Relaxed structures: In0.5625Ga0.4375As/AlAs0.9375Sb0.0625 on InP(001)

Each layer is strained to the substrate's lattice, and an alloy is one quasirandom cell.

A superlattice of the two layers (Al24As47Ga11In13Sb), relaxed in r2SCAN:
96
Lattice="8.3226 0 0 0 8.3226 0 0 0 34.2353" pbc="T T T"
Ga 4.179 4.183 0.74
In 8.304 4.191 0.748
In 4.179 8.308 0.789
In 8.299 8.289 0.809
As 2.176 4.246 2.177
As 6.147 4.166 2.249
As 2.083 8.227 2.349
As 6.232 0.003 2.422
In 2.095 2.133 3.737
Ga 6.221 2.142 3.711
Ga 2.102 6.178 3.694
Ga 6.219 6.188 3.697
As 8.319 6.135 5.048
As 4.163 6.148 5.082
As 4.274 2.177 5.198
As 8.206 2.185 5.168
Ga 4.198 4.201 6.587
Ga 8.282 4.2 6.576
In 4.199 8.286 6.605
In 8.278 8.284 6.599
As 2.079 4.168 7.896
As 6.241 4.267 8.018
As 2.087 0.01 8.112
As 6.228 8.219 8.232
In 6.225 2.145 9.599
In 2.106 2.157 9.59
In 2.104 6.181 9.583
Ga 6.229 6.179 9.586
As 8.219 6.207 11.006
As 0.006 2.097 11.133
As 4.274 6.123 11.095
As 4.165 2.206 11.221
In 4.202 8.287 12.607
In 8.278 8.272 12.614
Ga 4.209 4.206 12.658
In 8.289 4.197 12.662
As 2.182 4.28 14.07
As 2.081 8.201 14.127
As 6.154 4.166 14.198
As 6.237 -0.001 14.255
In 2.099 2.093 15.531
Ga 6.222 2.094 15.594
Ga 2.106 6.226 15.574
Ga 6.221 6.231 15.594
As 0.005 6.224 16.949
As 8.242 2.095 17.018
As 4.159 6.242 16.988
As 4.241 2.08 17.056
Al 8.308 8.306 18.33
Al 4.175 4.177 18.367
Al 8.308 4.176 18.357
Al 4.176 8.307 18.364
As 2.081 4.165 19.708
As 6.241 4.182 19.74
As 2.075 8.317 19.698
As 6.247 8.3 19.729
Al 2.087 2.078 21.064
Al 6.235 2.078 21.07
Al 2.079 6.242 21.083
Al 6.243 6.242 21.117
As 0.002 2.079 22.407
As 4.159 2.078 22.451
As 0.008 6.242 22.465
As 4.153 6.243 22.469
Al 0.002 0.026 23.793
Al 4.158 0.002 23.832
Al 0.002 4.134 23.792
Al 4.158 4.157 23.831
As 2.058 0.021 25.178
As 6.263 0.02 25.174
As 2.057 4.139 25.181
As 6.264 4.14 25.176
Al 1.975 6.243 26.505
Al 6.346 6.243 26.505
Al 2.068 2.078 26.585
Al 6.254 2.078 26.583
As 4.159 2.08 27.947
As 0.001 2.073 27.973
As 0 6.248 27.985
Sb 4.16 6.242 27.963
Al 0.001 4.149 29.347
Al 0.002 0.012 29.377
Al 4.159 0.106 29.419
Al 4.159 4.054 29.419
As 6.259 4.131 30.74
As 2.084 0.024 30.777
As 6.239 0.029 30.765
As 2.063 4.137 30.751
Al 2.101 6.23 32.106
Al 6.224 6.23 32.077
Al 2.075 2.092 32.159
Al 6.248 2.092 32.155
As 8.308 6.257 33.388
As 8.321 2.063 33.48
As 4.163 2.166 33.524
As 4.179 6.161 33.48
